Relaxed surfaces of HfPt6Sn (P4/mmm)

Miller indices refer to the conventional cell with roughly a = 4.0 Å, c = 8.1 Å. A slab's termination, or an adsorbate's site, needn't be the most stable one. Unless it was free, the lattice is the bulk crystal's, which may come from another functional.

A (001) slab (2 Hf, 12 Pt and 2 Sn atoms), relaxed in r2SCAN with the first 8 atoms held:
16
Lattice="4.0113 0 0 0 4.0113 0 0 0 29.0614" pbc="T T F"
Pt 2.006 0 6.318
Pt 0 2.006 6.318
Hf 0 0 8.144
Pt 2.006 2.006 8.232
Pt 2.006 0 10.191
Pt 0 2.006 10.191
Sn 0 0 12.251
Pt 2.006 2.006 12.251
Pt 2.006 0 14.308
Pt 0 2.006 14.308
Hf 0 0 16.293
Pt 2.006 2.006 16.276
Pt 2.006 0 18.242
Pt 0 2.006 18.242
Pt 2.006 2.006 20.192
Sn 0 0 20.492

A (001) slab with H added as an adsorbate (1 H, 8 Hf, 48 Pt and 8 Sn atoms), relaxed in r2SCAN with the first 32 atoms held:
65
Lattice="8.0226 0 0 0 8.0226 0 0 0 29.0614" pbc="T T F"
Pt 2.006 0 6.318
Pt 6.017 0 6.318
Pt 0 2.006 6.318
Pt 4.011 2.006 6.318
Pt 2.006 4.011 6.318
Pt 6.017 4.011 6.318
Pt 0 6.017 6.318
Pt 4.011 6.017 6.318
Hf 0 0 8.144
Hf 4.011 0 8.144
Hf 0 4.011 8.144
Hf 4.011 4.011 8.144
Pt 2.006 2.006 8.232
Pt 6.017 2.006 8.232
Pt 2.006 6.017 8.232
Pt 6.017 6.017 8.232
Pt 2.006 0 10.191
Pt 6.017 0 10.191
Pt 0 2.006 10.191
Pt 4.011 2.006 10.191
Pt 2.006 4.011 10.191
Pt 6.017 4.011 10.191
Pt 0 6.017 10.191
Pt 4.011 6.017 10.191
Sn 0 0 12.251
Sn 4.011 0 12.251
Pt 2.006 2.006 12.251
Pt 6.017 2.006 12.251
Sn 0 4.011 12.251
Sn 4.011 4.011 12.251
Pt 2.006 6.017 12.251
Pt 6.017 6.017 12.251
Pt 2.006 0.002 14.307
Pt 6.017 0.001 14.311
Pt 0.002 2.006 14.307
Pt 4.01 2.006 14.307
Pt 2.006 4.01 14.307
Pt 6.017 4.01 14.311
Pt 0.001 6.017 14.311
Pt 4.01 6.017 14.311
Hf 0.003 0.003 16.291
Hf 4.008 0.003 16.291
Pt 2.006 2.006 16.277
Pt 6.017 2.006 16.28
Hf 0.003 4.008 16.291
Hf 4.008 4.008 16.291
Pt 2.006 6.017 16.28
Pt 6.017 6.017 16.277
Pt 6.017 0.001 18.239
Pt 6.017 4.011 18.239
Pt 0.001 6.017 18.239
Pt 4.011 6.017 18.239
Pt 2.006 0.016 18.254
Pt 0.016 2.006 18.254
Pt 3.995 2.006 18.254
Pt 2.006 3.995 18.254
Pt 6.017 2.006 20.178
Pt 2.006 6.017 20.178
Pt 6.017 6.017 20.191
Pt 2.006 2.006 20.351
Sn 0.01 0.01 20.458
Sn 4.001 0.01 20.458
Sn 0.01 4.001 20.458
Sn 4.001 4.001 20.458
H 2.006 2.006 21.937

A (001) slab with H added as an adsorbate (1 H, 8 Hf, 48 Pt and 8 Sn atoms), relaxed in r2SCAN with the first 32 atoms held:
65
Lattice="8.0226 0 0 0 8.0226 0 0 0 29.0614" pbc="T T F"
Sn 0 0 6.08
Sn 4.011 0 6.08
Sn 0 4.011 6.08
Sn 4.011 4.011 6.08
Pt 2.006 2.006 6.372
Pt 6.017 2.006 6.372
Pt 2.006 6.017 6.372
Pt 6.017 6.017 6.372
Pt 2.006 0 8.322
Pt 6.017 0 8.322
Pt 0 2.006 8.322
Pt 4.011 2.006 8.322
Pt 2.006 4.011 8.322
Pt 6.017 4.011 8.322
Pt 0 6.017 8.322
Pt 4.011 6.017 8.322
Hf 0 0 10.28
Hf 4.011 0 10.28
Pt 2.006 2.006 10.28
Pt 6.017 2.006 10.28
Hf 0 4.011 10.28
Hf 4.011 4.011 10.28
Pt 2.006 6.017 10.28
Pt 6.017 6.017 10.28
Pt 2.006 0 12.251
Pt 6.017 0 12.251
Pt 0 2.006 12.251
Pt 4.011 2.006 12.251
Pt 2.006 4.011 12.251
Pt 6.017 4.011 12.251
Pt 0 6.017 12.251
Pt 4.011 6.017 12.251
Sn 0.002 0 14.327
Sn 4.01 0.001 14.322
Pt 2.002 2.009 14.298
Pt 6.019 2.006 14.299
Sn 0 4.011 14.328
Sn 4.012 4.009 14.327
Pt 2.005 6.015 14.299
Pt 6.02 6.014 14.299
Pt 2.009 0.001 16.359
Pt 0.008 2.002 16.36
Pt 4.01 2.002 16.359
Pt 2.009 4.004 16.36
Pt 6.019 4.002 16.358
Pt 0.009 6.015 16.358
Pt 4.012 6.018 16.35
Pt 6.016 8.022 16.35
Pt 2.004 2.007 18.324
Pt 6.048 1.992 18.319
Pt 2.02 5.986 18.319
Pt 6.02 6.013 18.307
Hf 0 4.011 18.408
Hf 4.024 4.004 18.397
Hf 0.007 8.01 18.397
Hf 4.017 8.017 18.4
Pt 4.033 2.007 20.224
Pt 6.009 4.019 20.231
Pt 4.018 6.012 20.225
Pt 8.015 6.025 20.231
Pt 2.004 8.001 20.224
Pt 6.022 8.016 20.225
Pt 7.995 2.019 20.289
Pt 1.993 4.039 20.289
H 1.331 2.68 21.198

A (001) slab with OH added as an adsorbate (1 H, 8 Hf, 1 O, 48 Pt and 8 Sn atoms), relaxed in r2SCAN with the first 32 atoms held:
66
Lattice="8.0226 0 0 0 8.0226 0 0 0 29.0614" pbc="T T F"
Pt 2.006 0 6.318
Pt 6.017 0 6.318
Pt 0 2.006 6.318
Pt 4.011 2.006 6.318
Pt 2.006 4.011 6.318
Pt 6.017 4.011 6.318
Pt 0 6.017 6.318
Pt 4.011 6.017 6.318
Hf 0 0 8.144
Hf 4.011 0 8.144
Hf 0 4.011 8.144
Hf 4.011 4.011 8.144
Pt 2.006 2.006 8.232
Pt 6.017 2.006 8.232
Pt 2.006 6.017 8.232
Pt 6.017 6.017 8.232
Pt 2.006 0 10.191
Pt 6.017 0 10.191
Pt 0 2.006 10.191
Pt 4.011 2.006 10.191
Pt 2.006 4.011 10.191
Pt 6.017 4.011 10.191
Pt 0 6.017 10.191
Pt 4.011 6.017 10.191
Sn 0 0 12.251
Sn 4.011 0 12.251
Pt 2.006 2.006 12.251
Pt 6.017 2.006 12.251
Sn 0 4.011 12.251
Sn 4.011 4.011 12.251
Pt 2.006 6.017 12.251
Pt 6.017 6.017 12.251
Pt 6.019 0.001 14.312
Pt 0.004 2.002 14.31
Pt 4.012 2.005 14.309
Pt 2.009 4.007 14.309
Pt 6.014 4.01 14.307
Pt 0.001 6.019 14.305
Pt 4.01 6.014 14.312
Pt 2.006 8.021 14.308
Hf 0.007 0.007 16.302
Hf 4.005 0.006 16.285
Pt 2.02 1.993 16.282
Pt 6.018 2.009 16.28
Hf 0.002 4.009 16.273
Hf 4.004 4.003 16.304
Pt 2 6.014 16.278
Pt 6.02 6.014 16.271
Pt 8.02 2.03 18.233
Pt 1.983 4.016 18.238
Pt 6.021 4.007 18.239
Pt 0.007 6.011 18.244
Pt 4.018 6.015 18.219
Pt 6.018 8.011 18.22
Pt 2.024 0.023 18.285
Pt 3.982 1.985 18.293
Pt 6 1.969 20.174
Pt 2.054 6.041 20.194
Pt 6.016 6.007 20.21
Pt 1.785 2.201 20.28
Sn 4.02 4.009 20.391
Sn 8.014 7.996 20.378
Sn 4.066 7.979 20.517
Sn 7.95 4.113 20.555
O 2.947 1.188 21.88
H 2.35 0.653 22.419

A (001) slab with OH added as an adsorbate (1 H, 8 Hf, 1 O, 48 Pt and 8 Sn atoms), relaxed in r2SCAN with the first 32 atoms held:
66
Lattice="8.0226 0 0 0 8.0226 0 0 0 29.0614" pbc="T T F"
Sn 0 0 6.08
Sn 4.011 0 6.08
Sn 0 4.011 6.08
Sn 4.011 4.011 6.08
Pt 2.006 2.006 6.372
Pt 6.017 2.006 6.372
Pt 2.006 6.017 6.372
Pt 6.017 6.017 6.372
Pt 2.006 0 8.322
Pt 6.017 0 8.322
Pt 0 2.006 8.322
Pt 4.011 2.006 8.322
Pt 2.006 4.011 8.322
Pt 6.017 4.011 8.322
Pt 0 6.017 8.322
Pt 4.011 6.017 8.322
Hf 0 0 10.28
Hf 4.011 0 10.28
Pt 2.006 2.006 10.28
Pt 6.017 2.006 10.28
Hf 0 4.011 10.28
Hf 4.011 4.011 10.28
Pt 2.006 6.017 10.28
Pt 6.017 6.017 10.28
Pt 2.006 0 12.251
Pt 6.017 0 12.251
Pt 0 2.006 12.251
Pt 4.011 2.006 12.251
Pt 2.006 4.011 12.251
Pt 6.017 4.011 12.251
Pt 0 6.017 12.251
Pt 4.011 6.017 12.251
Sn 8.02 0 14.324
Pt 2.003 2.008 14.296
Pt 6.018 2.002 14.297
Sn 4.011 4.014 14.324
Sn 8.02 4.014 14.323
Pt 2.01 6.016 14.297
Pt 6.007 6.027 14.308
Sn 4.013 8.021 14.328
Pt 2.007 0.002 16.344
Pt 4.01 2.004 16.344
Pt 6.01 4.022 16.347
Pt 8.012 6.024 16.347
Pt 6.016 0.009 16.388
Pt 8.015 2.01 16.352
Pt 2.002 4.019 16.352
Pt 4.002 6.018 16.388
Pt 2.004 2.008 18.298
Pt 6.006 2.076 18.322
Pt 1.935 6.028 18.322
Pt 6.03 6.004 18.333
Hf 4.009 0.003 18.399
Hf 8.019 0.003 18.407
Hf 0.011 4 18.398
Hf 4.008 4.015 18.407
Pt 2.025 0.018 20.233
Pt 6.014 0.03 20.215
Pt 0.019 1.978 20.228
Pt 3.993 1.987 20.233
Pt 2.033 3.993 20.228
Pt 3.982 6.02 20.215
Pt 6.023 3.931 20.296
Pt 0.081 6.012 20.296
O 6.827 5.207 21.821
H 6.158 5.876 22.028

A (001) slab with OH added as an adsorbate (1 H, 8 Hf, 1 O, 48 Pt and 8 Sn atoms), relaxed in r2SCAN with the first 32 atoms held:
66
Lattice="8.0226 0 0 0 8.0226 0 0 0 29.0614" pbc="T T F"
Pt 2.006 0 6.318
Pt 6.017 0 6.318
Pt 0 2.006 6.318
Pt 4.011 2.006 6.318
Pt 2.006 4.011 6.318
Pt 6.017 4.011 6.318
Pt 0 6.017 6.318
Pt 4.011 6.017 6.318
Hf 0 0 8.144
Hf 4.011 0 8.144
Hf 0 4.011 8.144
Hf 4.011 4.011 8.144
Pt 2.006 2.006 8.232
Pt 6.017 2.006 8.232
Pt 2.006 6.017 8.232
Pt 6.017 6.017 8.232
Pt 2.006 0 10.191
Pt 6.017 0 10.191
Pt 0 2.006 10.191
Pt 4.011 2.006 10.191
Pt 2.006 4.011 10.191
Pt 6.017 4.011 10.191
Pt 0 6.017 10.191
Pt 4.011 6.017 10.191
Sn 0 0 12.251
Sn 4.011 0 12.251
Pt 2.006 2.006 12.251
Pt 6.017 2.006 12.251
Sn 0 4.011 12.251
Sn 4.011 4.011 12.251
Pt 2.006 6.017 12.251
Pt 6.017 6.017 12.251
Pt 2.01 0.002 14.309
Pt 6.018 0.001 14.31
Pt 0.008 2.006 14.312
Pt 4.012 2.006 14.309
Pt 2.01 4.009 14.309
Pt 6.018 4.011 14.31
Pt 0.002 6.017 14.296
Pt 4.012 6.017 14.319
Hf 0.012 0.002 16.281
Hf 4.01 0.006 16.302
Pt 2.046 2.006 16.289
Pt 6.003 2.006 16.272
Hf 0.012 4.009 16.281
Hf 4.01 4.005 16.302
Pt 2.006 6.017 16.273
Pt 6.024 6.017 16.27
Pt 8.001 2.006 18.168
Pt 6.022 4.014 18.234
Pt 0.016 6.017 18.233
Pt 4.023 6.017 18.226
Pt 6.022 8.02 18.234
Pt 2.005 0 18.267
Pt 2.005 4.011 18.267
Pt 3.973 2.006 18.358
Pt 1.571 2.006 20.234
Pt 6.11 2.006 20.17
Pt 2.105 6.017 20.217
Pt 6.055 6.017 20.208
Sn 4.092 0.038 20.448
Sn 4.092 3.973 20.448
Sn 0.018 4.17 20.54
Sn 0.018 7.864 20.54
O 3.164 2.006 21.728
H 2.807 2.006 22.626
